Relaxed structures: I41/amd Sn(110) on Fm-3m LiF(100)

5 cells of Sn(110) on 8 of LiF(100), with [1-10] along [010]; the film is strained by −0.4% and −3.9% in the plane and +2.1% along its normal. The learned potential PET-MAD placed the film on the substrate, for up to three pairs of terminations. DFT then relaxed up to 6 Å on each side of the interface, with the rest of the substrate held and the rest of the film rigid, and the same atoms of each slab alone.

The interface (F72Li72Sn30), relaxed in r2SCAN+rVV10:
174
Lattice="-5.6093 5.6093 0 -2.8046 -8.4139 0 0 0 43.2" pbc="T T F"
F -4.202 -7.012 6.796
F -7.007 -4.207 6.796
F -4.202 -4.207 6.796
F -7.007 -1.403 6.796
F -4.202 -1.403 6.796
F -1.398 -1.403 6.796
F -7.007 1.402 6.796
F -4.202 1.402 6.796
Li -2.803 -5.611 6.879
Li -5.608 -2.807 6.879
Li -2.803 -2.807 6.879
Li -5.608 -0.002 6.879
Li -2.803 -0.002 6.879
Li -5.608 2.803 6.879
Li -2.803 2.803 6.879
Li -5.608 5.607 6.879
Li -4.203 -7.01 8.812
F -5.607 -5.61 8.823
F -2.802 -5.61 8.823
Li -7.007 -4.205 8.812
Li -4.203 -4.205 8.812
F -8.411 -2.805 8.823
F -5.607 -2.805 8.823
F -2.802 -2.805 8.823
Li -7.007 -1.401 8.812
Li -4.203 -1.401 8.812
Li -1.398 -1.401 8.812
F -5.607 -0.001 8.823
F -2.802 -0.001 8.823
Li -7.007 1.404 8.812
Li -4.203 1.404 8.812
F -5.607 2.804 8.823
Li -2.805 -5.609 10.812
F -4.207 -4.207 10.812
F -1.402 -4.207 10.812
Li -5.609 -2.805 10.812
Li -2.805 -2.805 10.812
F -7.012 -1.402 10.812
F -4.207 -1.402 10.812
F -1.402 -1.402 10.812
Li -5.609 0 10.812
Li -2.805 0 10.812
Li 0 0 10.812
F -4.207 1.402 10.812
F -1.402 1.402 10.812
Li -5.609 2.805 10.812
Li -2.805 2.805 10.812
F -4.207 4.207 10.812
F -2.805 -5.609 12.795
Li -4.207 -4.207 12.795
Li -1.402 -4.207 12.795
F -5.609 -2.805 12.795
F -2.805 -2.805 12.795
Li -7.012 -1.402 12.795
Li -4.207 -1.402 12.795
Li -1.402 -1.402 12.795
F -5.609 0 12.795
F -2.805 0 12.795
F 0 0 12.795
Li -4.207 1.402 12.795
Li -1.402 1.402 12.795
F -5.609 2.805 12.795
F -2.805 2.805 12.795
Li -4.207 4.207 12.795
Li -2.805 -5.609 14.778
F -4.207 -4.207 14.778
F -1.402 -4.207 14.778
Li -5.609 -2.805 14.778
Li -2.805 -2.805 14.778
F -7.012 -1.402 14.778
F -4.207 -1.402 14.778
F -1.402 -1.402 14.778
Li -5.609 0 14.778
Li -2.805 0 14.778
Li 0 0 14.778
F -4.207 1.402 14.778
F -1.402 1.402 14.778
Li -5.609 2.805 14.778
Li -2.805 2.805 14.778
F -4.207 4.207 14.778
F -2.805 -5.609 16.761
Li -4.207 -4.207 16.761
Li -1.402 -4.207 16.761
F -5.609 -2.805 16.761
F -2.805 -2.805 16.761
Li -7.012 -1.402 16.761
Li -4.207 -1.402 16.761
Li -1.402 -1.402 16.761
F -5.609 0 16.761
F -2.805 0 16.761
F 0 0 16.761
Li -4.207 1.402 16.761
Li -1.402 1.402 16.761
F -5.609 2.805 16.761
F -2.805 2.805 16.761
Li -4.207 4.207 16.761
Li -2.806 -5.609 18.748
F -1.403 -4.207 18.75
Li -5.611 -2.805 18.748
Li -2.805 -2.805 18.748
F -4.207 -1.402 18.75
Li -5.612 0 18.747
Li -2.806 0.001 18.747
Li -0.001 -0.001 18.747
F -1.403 1.402 18.749
Li -5.611 2.804 18.75
Li -2.807 2.805 18.748
F -4.207 -4.207 18.75
F -7.012 -1.402 18.75
F -1.403 -1.402 18.75
F -4.207 1.403 18.75
F -4.207 4.208 18.75
F -2.806 -5.611 20.736
Li -4.209 -4.208 20.748
Li -1.405 -4.208 20.745
F -5.609 -2.804 20.735
F -2.806 -2.804 20.736
Li -7.014 -1.402 20.747
Li -4.209 -1.403 20.74
Li -1.404 -1.402 20.747
F -5.61 0 20.736
F -2.805 0 20.736
F -0.002 0.001 20.736
Li -4.208 1.402 20.746
Li -1.403 1.402 20.739
F -5.611 2.804 20.735
F -2.805 2.805 20.736
Li -4.208 4.208 20.744
Li -2.809 -5.612 22.694
F -1.404 -4.206 22.732
Li -5.609 -2.802 22.69
Li -2.803 -2.807 22.694
F -4.211 -1.4 22.736
Li -5.613 0.002 22.693
Li -2.806 0 22.692
F -1.405 1.405 22.739
Li -5.612 2.804 22.686
Li -2.81 2.806 22.694
F -4.21 4.207 22.729
Li -5.607 5.606 22.694
F -4.207 -4.207 22.752
F -7.013 -1.404 22.752
F -1.404 -1.402 22.751
F -4.206 1.4 22.752
Sn -2.024 -5.275 26.062
Sn -5.942 -3.576 26.057
Sn -3.682 -1.353 26.051
Sn -1.444 0.883 26.055
Sn -5.394 2.596 26.058
Sn -3.545 -3.723 28.039
Sn -7.465 -2.038 28.041
Sn -5.22 0.209 28.013
Sn -2.982 2.452 28.013
Sn -1.297 -1.481 28.052
Sn -3.142 -5.979 30.24
Sn -4.822 -2.047 30.241
Sn -2.579 0.196 30.241
Sn -6.507 1.869 30.238
Sn -4.262 4.115 30.24
Sn -4.851 -4.675 32.295
Sn -2.607 -2.431 32.295
Sn -6.534 -0.748 32.295
Sn -0.364 -0.187 32.295
Sn -4.29 1.495 32.295
Sn -4.021 -6.647 34.45
Sn -1.777 -4.403 34.45
Sn -5.703 -2.72 34.45
Sn -3.46 -0.477 34.45
Sn -5.143 3.45 34.45
Sn -3.737 -3.553 36.502
Sn -7.664 -1.87 36.502
Sn -1.494 -1.309 36.502
Sn -5.42 0.374 36.502
Sn -3.176 2.617 36.502

The strained slab of I41/amd Sn(110) alone (Sn30), relaxed in r2SCAN+rVV10:
30
Lattice="-5.6093 5.6093 0 -2.8046 -8.4139 0 0 0 24" pbc="T T F"
Sn -2.016 -5.311 6.774
Sn -5.942 -3.627 6.774
Sn -3.698 -1.384 6.774
Sn -1.454 0.86 6.774
Sn -5.381 2.543 6.774
Sn -3.52 -3.74 8.757
Sn -7.446 -2.056 8.757
Sn -1.276 -1.496 8.757
Sn -5.202 0.187 8.757
Sn -2.959 2.431 8.757
Sn -3.149 -6.023 10.965
Sn -4.831 -2.097 10.965
Sn -2.588 0.147 10.965
Sn -6.514 1.83 10.965
Sn -4.271 4.073 10.965
Sn -4.867 -4.739 13.023
Sn -2.623 -2.495 13.023
Sn -6.55 -0.813 13.023
Sn -0.38 -0.252 13.023
Sn -4.306 1.431 13.023
Sn -4.037 -6.711 15.178
Sn -1.793 -4.467 15.178
Sn -5.719 -2.785 15.178
Sn -3.476 -0.541 15.178
Sn -5.159 3.386 15.178
Sn -3.753 -3.617 17.23
Sn -7.68 -1.934 17.23
Sn -1.51 -1.373 17.23
Sn -5.436 0.31 17.23
Sn -3.192 2.553 17.23
